Relaxed point defects in CaCu2S2 (P-3m1)

Each is one defect in a periodic cell, named by the atoms that it adds and removes. Nearby atoms may have rearranged, and its site needn't be the most stable one. Unless it was free, the lattice is the bulk crystal's, which may come from another functional.

P in place of one S atom (Ca12Cu24PS23, charge -1), relaxed in r2SCAN:
60
Lattice="7.7881 0 -6.5059 -3.894 6.7447 -6.5059 3.894 6.7447 6.5059" pbc="T T T"
Cu 3.881 9.002 -9.018
Cu 1.946 5.632 -8.939
Cu 5.834 5.641 -8.943
S 3.893 4.495 -8.189
S 1.925 7.855 -8.162
S 5.855 7.861 -8.164
Ca 7.784 0.024 -6.482
Ca 1.954 3.378 -6.5
Ca 5.864 3.367 -6.48
Ca 7.783 6.73 -6.494
Ca -0.018 6.754 -6.492
Ca 3.896 6.751 -6.512
Ca 5.839 10.116 -6.513
S 3.876 2.248 -4.812
P 7.789 2.246 -4.818
S -1.939 5.61 -4.816
S 1.947 5.626 -4.825
S 5.826 5.647 -4.809
S 0.033 8.999 -4.806
S 3.891 8.995 -4.819
S 7.784 8.991 -4.824
S 5.825 12.338 -4.814
Cu 5.931 1.152 -4.12
Cu 7.79 4.404 -4.131
Cu 0.001 4.496 -4.085
Cu 3.895 4.495 -4.076
Cu -2.017 7.93 -4.117
Cu 1.953 7.868 -4.068
Cu 5.84 7.872 -4.071
Cu 3.894 11.237 -4.072
Cu 7.79 11.237 -4.08
Cu 3.9 2.244 -2.427
Cu -0.002 2.251 -2.436
Cu 1.946 5.624 -2.424
Cu 5.841 5.619 -2.428
Cu 9.709 5.617 -2.428
Cu -0.02 8.999 -2.423
Cu 3.893 8.993 -2.423
Cu 7.786 8.991 -2.425
Cu 1.948 12.367 -2.426
S 1.946 1.119 -1.701
S 0.003 4.503 -1.704
S 3.891 4.498 -1.68
S 7.782 4.524 -1.66
S 1.95 7.87 -1.671
S 5.841 7.877 -1.673
S 9.731 7.871 -1.7
S 3.891 11.237 -1.674
S 0.001 11.251 -1.68
Ca 1.932 3.36 0.023
Ca 5.839 3.375 -0.005
Ca 3.899 6.736 0.004
Ca 7.799 6.759 0.013
Ca 1.934 10.126 0.005
S 1.954 5.639 1.691
S 5.845 5.621 1.681
S 3.891 8.994 1.672
Cu 3.896 4.503 2.43
Cu 1.949 7.868 2.423
Cu 5.84 7.87 2.422

P in place of one S atom (Ca12Cu24PS23, charge +1), loosely relaxed in r2SCAN:
60
Lattice="7.7881 0 -6.5059 -3.894 6.7447 -6.5059 3.894 6.7447 6.5059" pbc="T T T"
Cu 3.878 9.006 -8.979
Cu 1.934 5.628 -8.918
Cu 5.837 5.627 -8.934
S 3.895 4.5 -8.205
S 1.947 7.882 -8.204
S 5.864 7.868 -8.189
Ca 1.951 3.39 -6.508
Ca 5.84 3.386 -6.506
Ca 3.906 6.737 -6.5
Ca 7.786 6.739 -6.494
Ca -0.012 6.753 -6.493
Ca 5.854 10.125 -6.51
S 3.885 2.248 -4.806
P 7.76 2.225 -4.765
S -1.945 5.606 -4.81
S 1.94 5.623 -4.812
S 5.838 5.624 -4.798
S 0.012 8.992 -4.801
S 3.886 9 -4.816
S 7.778 8.995 -4.814
S 5.831 12.366 -4.799
Cu 5.857 1.142 -4.102
Cu 7.843 4.36 -4.097
Cu -0.006 4.496 -4.08
Cu 3.895 4.5 -4.082
Cu 1.949 7.872 -4.079
Cu 5.84 7.864 -4.073
Cu -2.02 7.954 -4.117
Cu 3.895 11.244 -4.088
Cu 7.787 11.24 -4.084
Cu 0.001 2.247 -2.433
Cu 3.895 2.251 -2.42
Cu 1.943 5.617 -2.426
Cu 5.843 5.62 -2.425
Cu 9.726 5.626 -2.423
Cu -0.003 8.992 -2.428
Cu 3.891 8.996 -2.422
Cu 7.78 8.996 -2.423
Cu 1.942 12.371 -2.421
S 1.968 1.131 -1.708
S 0.002 4.498 -1.701
S 3.894 4.503 -1.689
S 7.79 4.523 -1.674
S 1.956 7.865 -1.687
S 5.838 7.872 -1.685
S 9.731 7.879 -1.7
S 0.006 11.243 -1.701
S 3.896 11.252 -1.694
Ca 1.947 3.367 0.003
Ca 5.827 3.385 0.002
Ca 3.893 6.736 0
Ca 7.796 6.758 0.002
Ca 1.932 10.121 0.002
Ca 0.003 13.48 -0.006
S 1.945 5.626 1.709
S 5.833 5.618 1.699
S 3.897 8.986 1.688
Cu 3.895 4.5 2.416
Cu 1.95 7.872 2.423
Cu 5.848 7.87 2.415

P in place of one S atom (Ca12Cu24PS23, atomic moments summing to 0.9 μB), loosely relaxed in r2SCAN:
60
Lattice="7.7881 0 -6.5059 -3.894 6.7447 -6.5059 3.894 6.7447 6.5059" pbc="T T T"
Cu 3.867 9.011 -8.995
Cu 1.938 5.62 -8.924
Cu 5.837 5.627 -8.934
S 3.892 4.496 -8.195
S 1.942 7.867 -8.19
S 5.856 7.864 -8.176
Ca 1.95 3.379 -6.506
Ca 5.846 3.385 -6.502
Ca -3.885 6.746 -6.505
Ca -0.015 6.749 -6.494
Ca 3.904 6.747 -6.503
Ca 7.784 6.738 -6.496
Ca 5.844 10.117 -6.51
S 3.884 2.25 -4.807
P 7.774 2.225 -4.785
S -1.939 5.609 -4.811
S 1.946 5.625 -4.822
S 5.835 5.636 -4.803
S 0.016 8.992 -4.802
S 3.89 8.999 -4.816
S 7.781 8.994 -4.82
S 5.831 12.355 -4.809
Cu 5.882 1.137 -4.114
Cu 7.817 4.372 -4.113
Cu 0 4.498 -4.082
Cu 3.895 4.498 -4.081
Cu -2.017 7.941 -4.115
Cu 1.95 7.871 -4.075
Cu 5.841 7.87 -4.071
Cu 3.894 11.241 -4.081
Cu 7.79 11.239 -4.083
Cu 3.897 2.249 -2.419
Cu -0.001 2.252 -2.433
Cu 1.945 5.623 -2.428
Cu 5.841 5.621 -2.425
Cu 9.719 5.624 -2.425
Cu -0.012 8.997 -2.423
Cu 3.892 8.994 -2.422
Cu 7.783 8.994 -2.424
Cu 1.945 12.369 -2.423
S 1.958 1.126 -1.704
S 0.006 4.502 -1.7
S 3.89 4.501 -1.684
S 7.787 4.527 -1.664
S 1.951 7.869 -1.68
S 5.839 7.874 -1.679
S 9.732 7.875 -1.7
S 0.004 11.247 -1.69
S 3.894 11.244 -1.683
Ca 1.942 3.364 0.007
Ca 5.839 3.38 0.003
Ca 3.894 6.746 0.001
Ca 7.793 6.763 0.004
Ca 1.941 10.122 0.004
S 1.942 5.627 1.702
S 5.84 5.623 1.691
S 3.895 8.993 1.682
Cu 3.896 4.502 2.418
Cu 1.949 7.871 2.421
Cu 5.843 7.872 2.418
